Relaxed crystal structures

Ni3CuAl2 (P-3m1), relaxed in r2SCAN:
{"group": "P-3m1", "cell": {"a": 4.008, "c": 4.919}, "sites": [["Cu", "1a", 0, 0, 0], ["Ni", "1b", 0, 0, 0.5], ["Al", "2d", "1/3", "2/3", 0.681], ["Ni", "2d", "1/3", "2/3", 0.1791]]}

Ni3ZnAl2 (P-3m1), no spin, relaxed in r2SCAN:
{"group": "P-3m1", "cell": {"a": 4.04, "c": 4.962}, "sites": [["Zn", "1a", 0, 0, 0], ["Ni", "1b", 0, 0, 0.5], ["Al", "2d", "1/3", "2/3", 0.6714], ["Ni", "2d", "1/3", "2/3", 0.1739]]}

Ni2PtZnAl2 (P-3m1), no spin, relaxed in r2SCAN:
{"group": "P-3m1", "cell": {"a": 4.132, "c": 5.127}, "sites": [["Zn", "1a", 0, 0, 0], ["Pt", "1b", 0, 0, 0.5], ["Al", "2d", "1/3", "2/3", 0.6902], ["Ni", "2d", "1/3", "2/3", 0.1764]]}

CoNi2CuAl2 (P-3m1), relaxed in r2SCAN:
{"group": "P-3m1", "cell": {"a": 4.016, "c": 4.92}, "sites": [["Cu", "1a", 0, 0, 0], ["Co", "1b", 0, 0, 0.5], ["Al", "2d", "1/3", "2/3", 0.6793], ["Ni", "2d", "1/3", "2/3", 0.1765]]}

CoNi3Al2 (P-3m1), relaxed in r2SCAN:
{"group": "P-3m1", "cell": {"a": 4.005, "c": 4.878}, "sites": [["Ni", "1a", 0, 0, 0], ["Co", "1b", 0, 0, 0.5], ["Al", "2d", "1/3", "2/3", 0.6874], ["Ni", "2d", "1/3", "2/3", 0.1815]]}

Ni2ZnAl (P-3m1), relaxed in r2SCAN:
{"group": "P-3m1", "cell": {"a": 4.038, "c": 9.901}, "sites": [["Zn", "1a", 0, 0, 0], ["Zn", "2d", "1/3", "2/3", 0.8345], ["Al", "1b", 0, 0, 0.5], ["Al", "2d", "1/3", "2/3", 0.332], ["Ni", "2c", 0, 0, 0.2522], ["Ni", "2d", "1/3", "2/3", 0.0846], ["Ni", "2d", "1/3", "2/3", 0.582]]}
